Relaxed point defects in NbPdNi2 (I4/mmm)

Each is one defect in a periodic cell, named by the atoms that it adds and removes. Nearby atoms may have rearranged, and its site needn't be the most stable one. Unless it was free, the lattice is the bulk crystal's, which may come from another functional.

One Nb vacancy (Nb15Ni32Pd16), relaxed in r2SCAN+rVV10:
63
Lattice="0 -7.523 -7.3824 -7.523 0 -7.3824 0 7.523 -7.3824" pbc="T T T"
Ni -5.644 0 -20.253
Ni -5.636 0 -16.601
Pd -5.64 -1.883 -14.765
Nb -3.733 0 -14.765
Pd -5.64 1.883 -14.765
Ni -3.775 -5.64 -12.927
Ni -5.64 -3.775 -12.927
Ni -1.883 -3.748 -12.927
Ni -3.748 -1.883 -12.927
Ni 0 -1.879 -12.871
Ni -5.636 0 -12.929
Ni -1.879 0 -12.871
Ni -3.748 1.883 -12.927
Ni 0 1.879 -12.871
Ni -1.883 3.748 -12.927
Ni -5.64 3.775 -12.927
Ni -3.775 5.64 -12.927
Nb -5.645 -5.645 -11.086
Nb -1.878 -5.645 -11.061
Pd -3.762 -3.762 -11.074
Nb -5.645 -1.878 -11.061
Nb -1.878 -1.878 -11.086
Pd -3.762 0 -11.074
Pd 0 0 -11.054
Nb -5.645 1.878 -11.061
Nb -1.878 1.878 -11.086
Pd -3.762 3.762 -11.074
Nb -5.645 5.645 -11.086
Nb -1.878 5.645 -11.061
Ni -5.644 0 -9.277
Ni -3.748 -5.64 -9.22
Ni -1.883 -3.775 -9.22
Ni -5.64 -3.748 -9.22
Ni -3.775 -1.883 -9.22
Ni 0 -1.887 -9.218
Ni -1.887 0 -9.218
Ni -3.775 1.883 -9.22
Ni 0 1.887 -9.218
Ni -5.64 3.748 -9.22
Ni -1.883 3.775 -9.22
Ni -3.748 5.64 -9.22
Pd -1.786 -5.738 -7.382
Nb -3.762 -3.762 -7.382
Nb 0 -3.79 -7.382
Pd -1.883 -1.883 -7.382
Pd -5.738 -1.786 -7.382
Nb -3.79 0 -7.382
Nb 0 0 -7.382
Pd -5.738 1.786 -7.382
Pd -1.883 1.883 -7.382
Nb -3.762 3.762 -7.382
Nb 0 3.79 -7.382
Pd -1.786 5.738 -7.382
Ni 0 -1.887 -5.546
Ni -1.887 0 -5.546
Ni 0 1.887 -5.546
Pd 0 -3.762 -3.691
Pd -3.762 0 -3.691
Pd 0 0 -3.711
Pd 0 3.762 -3.691
Ni 0 -1.879 -1.894
Ni -1.879 0 -1.894
Ni 0 1.879 -1.894
